Relaxed surfaces of SiC (P3m1)

Miller indices refer to the conventional cell with roughly a = 3.1 Å, c = 25.2 Å. A slab's termination, or an adsorbate's site, needn't be the most stable one. Unless it was free, the lattice is the bulk crystal's, which may come from another functional.

A (11-20) slab (50 C and 50 Si atoms), relaxed in r2SCAN:
100
Lattice="5.3313 0 0 0 25.182 0 0 0 19.8761" pbc="T T F"
C 0.007 1.835 6.839
C 5.325 6.879 6.83
C 0.006 11.918 6.83
C 3.548 19.465 6.839
C 1.747 4.33 6.917
C 3.582 9.372 6.917
C 1.749 14.415 6.918
C 0.002 16.97 6.854
C 1.809 21.964 6.918
C 3.553 24.522 6.854
Si 5.134 0.102 7.091
Si 1.586 2.596 7.102
Si 0.179 5.14 7.063
Si 3.747 7.64 7.107
Si 5.152 10.18 7.063
Si 1.583 12.682 7.107
Si 0.182 15.227 7.078
Si 3.752 17.732 7.09
Si 1.971 20.229 7.101
Si 3.374 22.779 7.078
Si 4.455 2.5 8.336
Si 0.877 7.535 8.334
Si 4.454 12.572 8.335
Si 0.902 17.612 8.343
Si 4.431 20.128 8.336
Si 2.655 25.164 8.344
C 2.688 1.859 8.386
C 4.438 4.386 8.376
Si 2.675 5.008 8.36
C 2.643 6.891 8.384
C 0.892 9.422 8.375
Si 2.654 10.048 8.36
C 2.687 11.93 8.383
C 4.441 14.458 8.378
Si 2.683 15.086 8.362
C 2.664 16.965 8.378
C 0.868 19.489 8.384
C 4.447 22.013 8.379
Si 0.874 22.638 8.362
C 0.892 24.517 8.378
C 5.321 1.891 9.938
Si 1.779 2.512 9.938
C 1.807 4.409 9.938
Si 0.022 5.035 9.938
C 0.011 6.929 9.938
Si 3.551 7.549 9.938
C 3.522 9.447 9.938
Si 5.307 10.072 9.938
C 5.319 11.965 9.938
Si 1.78 12.586 9.938
C 1.813 14.482 9.938
Si 0.031 15.11 9.938
C 0.035 17.003 9.938
Si 3.579 17.626 9.938
C 3.566 19.519 9.938
Si 1.776 20.14 9.938
C 1.744 22.035 9.938
Si 3.526 22.663 9.938
C 3.522 24.555 9.938
Si 5.308 25.179 9.938
C 2.688 1.859 11.49
Si 4.455 2.5 11.54
C 4.438 4.386 11.5
Si 2.675 5.008 11.516
C 2.643 6.891 11.492
Si 0.877 7.535 11.542
C 0.892 9.422 11.501
Si 2.654 10.048 11.516
C 2.687 11.93 11.493
Si 4.454 12.572 11.542
C 4.441 14.458 11.498
Si 2.683 15.086 11.514
C 2.664 16.965 11.498
Si 0.902 17.612 11.533
C 0.868 19.489 11.492
Si 4.431 20.128 11.54
C 4.447 22.013 11.497
Si 0.874 22.638 11.515
C 0.892 24.517 11.499
Si 2.655 25.164 11.532
Si 5.134 0.102 12.785
Si 1.586 2.596 12.774
Si 0.179 5.14 12.813
Si 3.747 7.64 12.769
Si 5.152 10.18 12.813
Si 1.583 12.682 12.769
Si 0.182 15.227 12.798
Si 3.752 17.732 12.786
Si 1.971 20.229 12.775
Si 3.374 22.779 12.798
C 0.007 1.835 13.037
C 1.747 4.33 12.959
C 5.325 6.879 13.046
C 3.582 9.372 12.959
C 0.006 11.918 13.046
C 1.749 14.415 12.958
C 0.002 16.97 13.022
C 3.548 19.465 13.037
C 1.809 21.964 12.958
C 3.553 24.522 13.022

A (11-20) slab with O added as an adsorbate (50 C, 1 O and 50 Si atoms), relaxed in r2SCAN with the first 60 atoms held:
101
Lattice="5.3313 0 0 0 25.182 0 0 0 19.8761" pbc="T T F"
C 0.007 1.835 5.589
C 5.325 6.879 5.58
C 0.006 11.918 5.58
C 0.002 16.97 5.604
C 3.548 19.465 5.589
C 3.553 24.522 5.604
C 1.747 4.33 5.667
C 3.582 9.372 5.667
C 1.749 14.415 5.668
C 1.809 21.964 5.668
Si 5.134 0.102 5.841
Si 0.179 5.14 5.813
Si 5.152 10.18 5.813
Si 0.182 15.227 5.828
Si 3.752 17.732 5.84
Si 3.374 22.779 5.828
Si 1.586 2.596 5.852
Si 3.747 7.64 5.857
Si 1.583 12.682 5.857
Si 1.971 20.229 5.851
C 2.688 1.859 7.136
Si 4.455 2.5 7.086
C 4.438 4.386 7.126
Si 2.675 5.008 7.11
C 2.643 6.891 7.134
Si 0.877 7.535 7.084
C 0.892 9.422 7.125
Si 2.654 10.048 7.11
C 2.687 11.93 7.133
Si 4.454 12.572 7.085
C 4.441 14.458 7.128
Si 2.683 15.086 7.112
C 2.664 16.965 7.128
Si 0.902 17.612 7.093
C 0.868 19.489 7.134
Si 4.431 20.128 7.086
C 4.447 22.013 7.129
Si 0.874 22.638 7.112
C 0.892 24.517 7.128
Si 2.655 25.164 7.094
C 5.321 1.891 8.688
Si 1.779 2.512 8.688
C 1.807 4.409 8.688
Si 0.022 5.035 8.688
C 0.011 6.929 8.688
Si 3.551 7.549 8.688
C 3.522 9.447 8.688
Si 5.307 10.072 8.688
C 5.319 11.965 8.688
Si 1.78 12.586 8.688
C 1.813 14.482 8.688
Si 0.031 15.11 8.688
C 0.035 17.003 8.688
Si 3.579 17.626 8.688
C 3.566 19.519 8.688
Si 1.776 20.14 8.688
C 1.744 22.035 8.688
Si 3.526 22.663 8.688
C 3.522 24.555 8.688
Si 5.308 25.179 8.688
C 2.691 1.856 10.243
C 2.644 6.891 10.242
C 2.687 11.93 10.243
C 4.443 14.458 10.248
C 2.665 16.963 10.246
C 0.856 19.488 10.225
Si 0.86 22.645 10.221
C 0.892 24.522 10.243
Si 4.457 2.502 10.289
C 4.439 4.386 10.25
Si 2.678 5.011 10.265
Si 0.878 7.536 10.292
C 0.892 9.422 10.251
Si 2.654 10.049 10.265
Si 4.454 12.573 10.292
Si 2.684 15.086 10.263
Si 0.9 17.612 10.276
Si 4.418 20.109 10.306
C 4.439 22.004 10.253
Si 2.657 25.161 10.282
Si 5.142 0.114 11.531
Si 1.592 2.602 11.525
Si 3.747 7.641 11.519
Si 1.584 12.682 11.52
Si 0.187 15.23 11.548
Si 3.75 17.724 11.545
Si 0.181 5.143 11.562
Si 5.152 10.181 11.563
Si 1.889 20.132 11.619
Si 3.433 22.775 11.589
C 1.751 4.333 11.708
C 3.582 9.371 11.708
C 1.752 14.414 11.707
C 1.827 21.956 11.667
C 0.012 1.842 11.788
C 5.325 6.879 11.796
C 0.007 11.918 11.796
C 0.009 16.971 11.77
C 3.521 19.449 11.784
C 3.565 24.523 11.775
O 1.162 21.169 12.729

A (11-20) slab with O added as an adsorbate (50 C, 1 O and 50 Si atoms, net moment 2 μB), relaxed in r2SCAN with the first 60 atoms held:
101
Lattice="5.3313 0 0 0 25.182 0 0 0 19.8761" pbc="T T F"
C 0.007 1.835 5.589
C 5.325 6.879 5.58
C 0.006 11.918 5.58
C 0.002 16.97 5.604
C 3.548 19.465 5.589
C 3.553 24.522 5.604
C 1.747 4.33 5.667
C 3.582 9.372 5.667
C 1.749 14.415 5.668
C 1.809 21.964 5.668
Si 5.134 0.102 5.841
Si 0.179 5.14 5.813
Si 5.152 10.18 5.813
Si 0.182 15.227 5.828
Si 3.752 17.732 5.84
Si 3.374 22.779 5.828
Si 1.586 2.596 5.852
Si 3.747 7.64 5.857
Si 1.583 12.682 5.857
Si 1.971 20.229 5.851
C 2.688 1.859 7.136
Si 4.455 2.5 7.086
C 4.438 4.386 7.126
Si 2.675 5.008 7.11
C 2.643 6.891 7.134
Si 0.877 7.535 7.084
C 0.892 9.422 7.125
Si 2.654 10.048 7.11
C 2.687 11.93 7.133
Si 4.454 12.572 7.085
C 4.441 14.458 7.128
Si 2.683 15.086 7.112
C 2.664 16.965 7.128
Si 0.902 17.612 7.093
C 0.868 19.489 7.134
Si 4.431 20.128 7.086
C 4.447 22.013 7.129
Si 0.874 22.638 7.112
C 0.892 24.517 7.128
Si 2.655 25.164 7.094
C 5.321 1.891 8.688
Si 1.779 2.512 8.688
C 1.807 4.409 8.688
Si 0.022 5.035 8.688
C 0.011 6.929 8.688
Si 3.551 7.549 8.688
C 3.522 9.447 8.688
Si 5.307 10.072 8.688
C 5.319 11.965 8.688
Si 1.78 12.586 8.688
C 1.813 14.482 8.688
Si 0.031 15.11 8.688
C 0.035 17.003 8.688
Si 3.579 17.626 8.688
C 3.566 19.519 8.688
Si 1.776 20.14 8.688
C 1.744 22.035 8.688
Si 3.526 22.663 8.688
C 3.522 24.555 8.688
Si 5.308 25.179 8.688
Si 1.044 17.687 10.13
C 2.686 1.854 10.239
C 4.437 4.382 10.249
C 2.64 6.885 10.239
C 0.889 9.417 10.247
C 4.395 14.486 10.241
C 2.737 16.969 10.192
C 0.894 19.529 10.214
Si 4.453 2.495 10.29
Si 2.674 5.003 10.266
Si 0.875 7.53 10.29
Si 2.646 10.054 10.269
C 2.666 11.943 10.26
Si 4.43 12.606 10.295
Si 2.613 15.119 10.272
Si 4.423 20.058 10.332
C 4.443 21.972 10.27
Si 0.875 22.608 10.274
C 0.889 24.5 10.252
Si 2.651 25.155 10.283
Si 5.132 0.092 11.534
Si 1.584 2.59 11.524
Si 3.739 7.627 11.518
Si 1.537 12.675 11.549
C 0.15 17.089 11.492
Si 0.178 5.135 11.562
Si 5.135 10.156 11.551
C 1.5 14.442 11.647
Si 1.988 20.189 11.557
Si 3.38 22.766 11.555
C 1.747 4.325 11.71
C 3.566 9.358 11.71
Si 3.737 17.46 11.735
C 1.828 21.932 11.716
C 0.006 1.828 11.784
C 5.322 6.875 11.794
C 5.3 11.895 11.788
Si 5.162 15.347 11.76
C 3.512 19.305 11.828
C 3.551 24.514 11.77
O 3.751 15.924 12.644

A (11-20) slab with O added as an adsorbate (50 C, 1 O and 50 Si atoms), relaxed in r2SCAN with the first 60 atoms held:
101
Lattice="5.3313 0 0 0 25.182 0 0 0 19.8761" pbc="T T F"
C 0.007 1.835 5.589
C 5.325 6.879 5.58
C 0.006 11.918 5.58
C 0.002 16.97 5.604
C 3.548 19.465 5.589
C 3.553 24.522 5.604
C 1.747 4.33 5.667
C 3.582 9.372 5.667
C 1.749 14.415 5.668
C 1.809 21.964 5.668
Si 5.134 0.102 5.841
Si 0.179 5.14 5.813
Si 5.152 10.18 5.813
Si 0.182 15.227 5.828
Si 3.752 17.732 5.84
Si 3.374 22.779 5.828
Si 1.586 2.596 5.852
Si 3.747 7.64 5.857
Si 1.583 12.682 5.857
Si 1.971 20.229 5.851
C 2.688 1.859 7.136
Si 4.455 2.5 7.086
C 4.438 4.386 7.126
Si 2.675 5.008 7.11
C 2.643 6.891 7.134
Si 0.877 7.535 7.084
C 0.892 9.422 7.125
Si 2.654 10.048 7.11
C 2.687 11.93 7.133
Si 4.454 12.572 7.085
C 4.441 14.458 7.128
Si 2.683 15.086 7.112
C 2.664 16.965 7.128
Si 0.902 17.612 7.093
C 0.868 19.489 7.134
Si 4.431 20.128 7.086
C 4.447 22.013 7.129
Si 0.874 22.638 7.112
C 0.892 24.517 7.128
Si 2.655 25.164 7.094
C 5.321 1.891 8.688
Si 1.779 2.512 8.688
C 1.807 4.409 8.688
Si 0.022 5.035 8.688
C 0.011 6.929 8.688
Si 3.551 7.549 8.688
C 3.522 9.447 8.688
Si 5.307 10.072 8.688
C 5.319 11.965 8.688
Si 1.78 12.586 8.688
C 1.813 14.482 8.688
Si 0.031 15.11 8.688
C 0.035 17.003 8.688
Si 3.579 17.626 8.688
C 3.566 19.519 8.688
Si 1.776 20.14 8.688
C 1.744 22.035 8.688
Si 3.526 22.663 8.688
C 3.522 24.555 8.688
Si 5.308 25.179 8.688
C 2.686 1.855 10.24
C 2.644 6.892 10.244
C 2.698 11.941 10.242
C 2.689 16.962 10.242
Si 0.918 17.624 10.209
C 0.86 19.484 10.228
C 4.437 22.005 10.246
C 0.888 24.51 10.248
Si 4.453 2.495 10.292
C 4.436 4.384 10.25
Si 2.674 5.006 10.268
Si 0.878 7.537 10.293
C 0.896 9.429 10.252
Si 2.66 10.053 10.266
Si 4.467 12.588 10.296
C 4.461 14.498 10.257
Si 2.687 15.087 10.269
Si 4.421 20.121 10.296
Si 0.866 22.626 10.271
Si 2.651 25.156 10.284
Si 5.126 0.088 11.536
Si 1.581 2.589 11.524
Si 3.75 7.644 11.518
Si 1.603 12.682 11.531
Si 0.178 5.139 11.562
Si 5.156 10.187 11.563
Si 0.196 15.192 11.619
Si 3.637 17.745 11.641
Si 1.922 20.184 11.577
Si 3.354 22.755 11.554
C 1.744 4.325 11.709
C 3.586 9.378 11.709
C 1.784 14.413 11.732
C 1.787 21.938 11.715
C 0.002 1.825 11.785
C 5.326 6.88 11.794
C 0.018 11.929 11.796
C 3.54 19.488 11.796
C 3.545 24.503 11.77
C 0.076 17.037 11.889
O 1.019 17.708 12.58

A (11-20) slab with O added as an adsorbate (50 C, 1 O and 50 Si atoms, net moment 2 μB), relaxed in r2SCAN with the first 60 atoms held:
101
Lattice="5.3313 0 0 0 25.182 0 0 0 19.8761" pbc="T T F"
C 0.007 1.835 5.589
C 5.325 6.879 5.58
C 0.006 11.918 5.58
C 0.002 16.97 5.604
C 3.548 19.465 5.589
C 3.553 24.522 5.604
C 1.747 4.33 5.667
C 3.582 9.372 5.667
C 1.749 14.415 5.668
C 1.809 21.964 5.668
Si 5.134 0.102 5.841
Si 0.179 5.14 5.813
Si 5.152 10.18 5.813
Si 0.182 15.227 5.828
Si 3.752 17.732 5.84
Si 3.374 22.779 5.828
Si 1.586 2.596 5.852
Si 3.747 7.64 5.857
Si 1.583 12.682 5.857
Si 1.971 20.229 5.851
C 2.688 1.859 7.136
Si 4.455 2.5 7.086
C 4.438 4.386 7.126
Si 2.675 5.008 7.11
C 2.643 6.891 7.134
Si 0.877 7.535 7.084
C 0.892 9.422 7.125
Si 2.654 10.048 7.11
C 2.687 11.93 7.133
Si 4.454 12.572 7.085
C 4.441 14.458 7.128
Si 2.683 15.086 7.112
C 2.664 16.965 7.128
Si 0.902 17.612 7.093
C 0.868 19.489 7.134
Si 4.431 20.128 7.086
C 4.447 22.013 7.129
Si 0.874 22.638 7.112
C 0.892 24.517 7.128
Si 2.655 25.164 7.094
C 5.321 1.891 8.688
Si 1.779 2.512 8.688
C 1.807 4.409 8.688
Si 0.022 5.035 8.688
C 0.011 6.929 8.688
Si 3.551 7.549 8.688
C 3.522 9.447 8.688
Si 5.307 10.072 8.688
C 5.319 11.965 8.688
Si 1.78 12.586 8.688
C 1.813 14.482 8.688
Si 0.031 15.11 8.688
C 0.035 17.003 8.688
Si 3.579 17.626 8.688
C 3.566 19.519 8.688
Si 1.776 20.14 8.688
C 1.744 22.035 8.688
Si 3.526 22.663 8.688
C 3.522 24.555 8.688
Si 5.308 25.179 8.688
C 2.69 1.859 10.239
C 4.44 4.383 10.25
C 2.646 6.884 10.24
C 0.902 9.408 10.238
C 2.698 11.93 10.247
C 4.447 14.488 10.211
C 2.667 16.972 10.242
Si 0.92 17.62 10.226
C 0.873 19.496 10.243
C 0.892 24.52 10.247
Si 4.456 2.5 10.29
Si 2.679 5.006 10.265
Si 0.882 7.529 10.288
Si 2.658 10.05 10.264
Si 4.455 12.605 10.291
Si 2.68 15.084 10.272
Si 4.434 20.13 10.29
C 4.445 22.013 10.25
Si 0.872 22.645 10.261
Si 2.655 25.167 10.281
Si 5.136 0.106 11.536
Si 1.59 2.597 11.526
Si 3.748 7.633 11.518
Si 5.161 10.158 11.541
Si 3.704 17.752 11.544
Si 1.967 20.251 11.527
Si 0.182 5.139 11.563
Si 1.607 12.656 11.55
C 1.625 14.427 11.632
C 5.285 16.941 11.624
Si 3.375 22.788 11.55
C 1.751 4.328 11.708
C 3.586 9.364 11.702
C 0.033 11.889 11.743
C 1.805 21.98 11.707
C 0.01 1.836 11.787
C 5.329 6.875 11.793
C 3.544 19.482 11.803
C 3.554 24.527 11.772
Si 5.218 15.094 11.911
O 4.224 14.737 13.066

A (11-20) slab with S added as an adsorbate (50 C, 1 S and 50 Si atoms), relaxed in r2SCAN with the first 60 atoms held:
101
Lattice="5.3313 0 0 0 25.182 0 0 0 19.8761" pbc="T T F"
C 0.007 1.835 5.589
C 5.325 6.879 5.58
C 0.006 11.918 5.58
C 0.002 16.97 5.604
C 3.548 19.465 5.589
C 3.553 24.522 5.604
C 1.747 4.33 5.667
C 3.582 9.372 5.667
C 1.749 14.415 5.668
C 1.809 21.964 5.668
Si 5.134 0.102 5.841
Si 0.179 5.14 5.813
Si 5.152 10.18 5.813
Si 0.182 15.227 5.828
Si 3.752 17.732 5.84
Si 3.374 22.779 5.828
Si 1.586 2.596 5.852
Si 3.747 7.64 5.857
Si 1.583 12.682 5.857
Si 1.971 20.229 5.851
C 2.688 1.859 7.136
Si 4.455 2.5 7.086
C 4.438 4.386 7.126
Si 2.675 5.008 7.11
C 2.643 6.891 7.134
Si 0.877 7.535 7.084
C 0.892 9.422 7.125
Si 2.654 10.048 7.11
C 2.687 11.93 7.133
Si 4.454 12.572 7.085
C 4.441 14.458 7.128
Si 2.683 15.086 7.112
C 2.664 16.965 7.128
Si 0.902 17.612 7.093
C 0.868 19.489 7.134
Si 4.431 20.128 7.086
C 4.447 22.013 7.129
Si 0.874 22.638 7.112
C 0.892 24.517 7.128
Si 2.655 25.164 7.094
C 5.321 1.891 8.688
Si 1.779 2.512 8.688
C 1.807 4.409 8.688
Si 0.022 5.035 8.688
C 0.011 6.929 8.688
Si 3.551 7.549 8.688
C 3.522 9.447 8.688
Si 5.307 10.072 8.688
C 5.319 11.965 8.688
Si 1.78 12.586 8.688
C 1.813 14.482 8.688
Si 0.031 15.11 8.688
C 0.035 17.003 8.688
Si 3.579 17.626 8.688
C 3.566 19.519 8.688
Si 1.776 20.14 8.688
C 1.744 22.035 8.688
Si 3.526 22.663 8.688
C 3.522 24.555 8.688
Si 5.308 25.179 8.688
Si 2.652 0.012 10.198
C 2.679 1.862 10.216
C 4.446 4.384 10.24
C 2.645 6.881 10.242
C 2.687 11.929 10.245
C 4.439 14.462 10.248
C 2.659 16.973 10.25
C 0.857 19.503 10.244
C 0.874 24.522 10.232
Si 4.446 2.503 10.28
Si 2.68 4.989 10.284
Si 0.881 7.524 10.295
C 0.895 9.419 10.25
Si 2.657 10.039 10.27
Si 4.454 12.57 10.293
Si 2.679 15.086 10.265
Si 0.894 17.616 10.283
Si 4.418 20.141 10.295
C 4.432 22.052 10.265
Si 0.874 22.655 10.262
Si 3.759 7.618 11.517
Si 1.58 12.68 11.518
Si 0.179 15.228 11.548
Si 3.747 17.736 11.536
Si 1.956 20.232 11.531
Si 1.638 2.514 11.632
Si 0.208 5.099 11.568
Si 5.154 10.17 11.561
Si 3.352 22.755 11.592
Si 0.057 0.135 11.73
C 1.778 4.288 11.733
C 3.59 9.356 11.709
C 1.745 14.418 11.71
C 1.78 21.97 11.733
C 5.299 1.889 11.766
C 0.005 6.851 11.79
C 0.005 11.915 11.794
C 5.328 16.976 11.773
C 3.537 19.476 11.79
C 3.531 24.571 11.855
S 2.266 0.191 12.963

A (11-20) slab with S added as an adsorbate (50 C, 1 S and 50 Si atoms), relaxed in r2SCAN with the first 60 atoms held:
101
Lattice="5.3313 0 0 0 25.182 0 0 0 19.8761" pbc="T T F"
C 0.007 1.835 5.589
C 5.325 6.879 5.58
C 0.006 11.918 5.58
C 0.002 16.97 5.604
C 3.548 19.465 5.589
C 3.553 24.522 5.604
C 1.747 4.33 5.667
C 3.582 9.372 5.667
C 1.749 14.415 5.668
C 1.809 21.964 5.668
Si 5.134 0.102 5.841
Si 0.179 5.14 5.813
Si 5.152 10.18 5.813
Si 0.182 15.227 5.828
Si 3.752 17.732 5.84
Si 3.374 22.779 5.828
Si 1.586 2.596 5.852
Si 3.747 7.64 5.857
Si 1.583 12.682 5.857
Si 1.971 20.229 5.851
C 2.688 1.859 7.136
Si 4.455 2.5 7.086
C 4.438 4.386 7.126
Si 2.675 5.008 7.11
C 2.643 6.891 7.134
Si 0.877 7.535 7.084
C 0.892 9.422 7.125
Si 2.654 10.048 7.11
C 2.687 11.93 7.133
Si 4.454 12.572 7.085
C 4.441 14.458 7.128
Si 2.683 15.086 7.112
C 2.664 16.965 7.128
Si 0.902 17.612 7.093
C 0.868 19.489 7.134
Si 4.431 20.128 7.086
C 4.447 22.013 7.129
Si 0.874 22.638 7.112
C 0.892 24.517 7.128
Si 2.655 25.164 7.094
C 5.321 1.891 8.688
Si 1.779 2.512 8.688
C 1.807 4.409 8.688
Si 0.022 5.035 8.688
C 0.011 6.929 8.688
Si 3.551 7.549 8.688
C 3.522 9.447 8.688
Si 5.307 10.072 8.688
C 5.319 11.965 8.688
Si 1.78 12.586 8.688
C 1.813 14.482 8.688
Si 0.031 15.11 8.688
C 0.035 17.003 8.688
Si 3.579 17.626 8.688
C 3.566 19.519 8.688
Si 1.776 20.14 8.688
C 1.744 22.035 8.688
Si 3.526 22.663 8.688
C 3.522 24.555 8.688
Si 5.308 25.179 8.688
C 2.714 1.852 10.23
Si 4.46 2.543 10.187
C 4.428 4.381 10.181
C 2.63 6.897 10.236
C 2.681 11.92 10.244
C 4.437 14.458 10.246
C 2.661 16.969 10.249
C 0.867 19.5 10.246
Si 2.667 5.028 10.251
Si 0.844 7.481 10.336
C 0.881 9.394 10.266
Si 2.647 10.024 10.274
Si 4.449 12.564 10.293
Si 2.679 15.082 10.266
Si 0.899 17.614 10.285
Si 4.431 20.136 10.292
C 4.449 22.032 10.254
Si 0.876 22.66 10.272
C 0.891 24.572 10.27
Si 2.673 25.178 10.281
Si 3.731 7.607 11.545
Si 1.575 12.673 11.516
Si 0.178 15.222 11.546
Si 3.75 17.735 11.534
Si 1.975 20.244 11.522
Si 5.143 0.125 11.587
Si 1.814 2.658 11.624
Si 5.142 10.164 11.565
Si 3.384 22.801 11.56
C 1.73 4.378 11.664
Si 0.034 4.96 11.721
C 3.578 9.352 11.717
C 1.744 14.412 11.709
C 1.817 21.988 11.711
C 5.264 6.773 11.823
C 5.33 11.911 11.794
C 5.329 16.971 11.77
C 3.547 19.475 11.786
C 3.56 24.557 11.801
C 0.091 1.928 11.86
S 4.489 3.015 12.981

A (11-20) slab with S added as an adsorbate (50 C, 1 S and 50 Si atoms), relaxed in r2SCAN with the first 60 atoms held:
101
Lattice="5.3313 0 0 0 25.182 0 0 0 19.8761" pbc="T T F"
C 0.007 1.835 5.589
C 5.325 6.879 5.58
C 0.006 11.918 5.58
C 0.002 16.97 5.604
C 3.548 19.465 5.589
C 3.553 24.522 5.604
C 1.747 4.33 5.667
C 3.582 9.372 5.667
C 1.749 14.415 5.668
C 1.809 21.964 5.668
Si 5.134 0.102 5.841
Si 0.179 5.14 5.813
Si 5.152 10.18 5.813
Si 0.182 15.227 5.828
Si 3.752 17.732 5.84
Si 3.374 22.779 5.828
Si 1.586 2.596 5.852
Si 3.747 7.64 5.857
Si 1.583 12.682 5.857
Si 1.971 20.229 5.851
C 2.688 1.859 7.136
Si 4.455 2.5 7.086
C 4.438 4.386 7.126
Si 2.675 5.008 7.11
C 2.643 6.891 7.134
Si 0.877 7.535 7.084
C 0.892 9.422 7.125
Si 2.654 10.048 7.11
C 2.687 11.93 7.133
Si 4.454 12.572 7.085
C 4.441 14.458 7.128
Si 2.683 15.086 7.112
C 2.664 16.965 7.128
Si 0.902 17.612 7.093
C 0.868 19.489 7.134
Si 4.431 20.128 7.086
C 4.447 22.013 7.129
Si 0.874 22.638 7.112
C 0.892 24.517 7.128
Si 2.655 25.164 7.094
C 5.321 1.891 8.688
Si 1.779 2.512 8.688
C 1.807 4.409 8.688
Si 0.022 5.035 8.688
C 0.011 6.929 8.688
Si 3.551 7.549 8.688
C 3.522 9.447 8.688
Si 5.307 10.072 8.688
C 5.319 11.965 8.688
Si 1.78 12.586 8.688
C 1.813 14.482 8.688
Si 0.031 15.11 8.688
C 0.035 17.003 8.688
Si 3.579 17.626 8.688
C 3.566 19.519 8.688
Si 1.776 20.14 8.688
C 1.744 22.035 8.688
Si 3.526 22.663 8.688
C 3.522 24.555 8.688
Si 5.308 25.179 8.688
C 2.689 1.859 10.24
C 4.438 4.386 10.25
C 2.641 6.89 10.241
C 2.676 11.926 10.242
C 4.405 14.447 10.224
C 2.676 16.95 10.215
Si 0.969 17.657 10.221
C 0.886 19.51 10.239
C 0.893 24.516 10.249
Si 4.455 2.5 10.29
Si 2.676 5.009 10.266
Si 0.875 7.535 10.293
C 0.887 9.422 10.253
Si 2.648 10.046 10.266
Si 4.439 12.565 10.284
Si 2.65 15.072 10.262
Si 4.432 20.115 10.296
C 4.448 22.005 10.253
Si 0.877 22.634 10.266
Si 2.655 25.165 10.281
Si 5.137 0.104 11.534
Si 1.587 2.598 11.524
Si 3.744 7.639 11.52
Si 1.576 12.683 11.529
Si 1.995 20.235 11.537
Si 3.379 22.784 11.549
Si 0.179 5.141 11.563
Si 5.143 10.181 11.565
Si 0.075 15.135 11.608
C 0.008 16.957 11.575
Si 3.671 17.674 11.584
C 1.748 4.331 11.709
C 3.575 9.369 11.71
C 1.711 14.417 11.701
C 1.816 21.969 11.715
C 0.009 1.836 11.786
C 5.323 6.879 11.797
C 5.324 11.92 11.793
C 3.556 19.438 11.797
C 3.555 24.526 11.771
S 4.65 16.483 13.27

A (11-20) slab (50 C and 50 Si atoms), relaxed in HSE06+D4 with the first 60 atoms held:
100
Lattice="5.3313 0 0 0 25.182 0 0 0 19.8761" pbc="T T F"
C 0.007 1.835 5.589
C 5.325 6.879 5.58
C 0.006 11.918 5.58
C 0.002 16.97 5.604
C 3.548 19.465 5.589
C 3.553 24.522 5.604
C 1.747 4.33 5.667
C 3.582 9.372 5.667
C 1.749 14.415 5.668
C 1.809 21.964 5.668
Si 5.134 0.102 5.841
Si 0.179 5.14 5.813
Si 5.152 10.18 5.813
Si 0.182 15.227 5.828
Si 3.752 17.732 5.84
Si 3.374 22.779 5.828
Si 1.586 2.596 5.852
Si 3.747 7.64 5.857
Si 1.583 12.682 5.857
Si 1.971 20.229 5.851
C 2.688 1.859 7.136
Si 4.455 2.5 7.086
C 4.438 4.386 7.126
Si 2.675 5.008 7.11
C 2.643 6.891 7.134
Si 0.877 7.535 7.084
C 0.892 9.422 7.125
Si 2.654 10.048 7.11
C 2.687 11.93 7.133
Si 4.454 12.572 7.085
C 4.441 14.458 7.128
Si 2.683 15.086 7.112
C 2.664 16.965 7.128
Si 0.902 17.612 7.093
C 0.868 19.489 7.134
Si 4.431 20.128 7.086
C 4.447 22.013 7.129
Si 0.874 22.638 7.112
C 0.892 24.517 7.128
Si 2.655 25.164 7.094
C 5.321 1.891 8.688
Si 1.779 2.512 8.688
C 1.807 4.409 8.688
Si 0.022 5.035 8.688
C 0.011 6.929 8.688
Si 3.551 7.549 8.688
C 3.522 9.447 8.688
Si 5.307 10.072 8.688
C 5.319 11.965 8.688
Si 1.78 12.586 8.688
C 1.813 14.482 8.688
Si 0.031 15.11 8.688
C 0.035 17.003 8.688
Si 3.579 17.626 8.688
C 3.566 19.519 8.688
Si 1.776 20.14 8.688
C 1.744 22.035 8.688
Si 3.526 22.663 8.688
C 3.522 24.555 8.688
Si 5.308 25.179 8.688
C 2.689 1.857 10.227
C 4.432 4.384 10.235
C 2.642 6.888 10.229
C 0.898 9.421 10.236
C 2.688 11.928 10.231
C 4.435 14.457 10.233
Si 2.682 15.086 10.249
C 2.661 16.963 10.235
C 0.867 19.488 10.229
C 4.453 22.011 10.233
C 0.896 24.515 10.235
Si 4.449 2.502 10.273
Si 2.676 5.008 10.252
Si 0.883 7.538 10.274
Si 2.653 10.048 10.252
Si 4.448 12.575 10.274
Si 0.904 17.614 10.266
Si 4.437 20.13 10.273
Si 0.875 22.638 10.25
Si 2.652 25.166 10.266
Si 5.13 0.105 11.501
Si 1.574 2.6 11.487
Si 0.182 5.144 11.527
Si 3.758 7.644 11.482
Si 5.149 10.183 11.526
Si 1.572 12.687 11.482
Si 0.182 15.23 11.513
Si 3.756 17.735 11.501
Si 1.983 20.234 11.487
Si 3.374 22.782 11.513
C 1.743 4.328 11.686
C 3.586 9.371 11.686
C 1.743 14.415 11.685
C 5.33 16.968 11.746
C 1.815 21.964 11.685
C 3.556 24.52 11.746
C 0.004 1.833 11.76
C 5.327 6.878 11.768
C 0.004 11.917 11.768
C 3.551 19.463 11.76
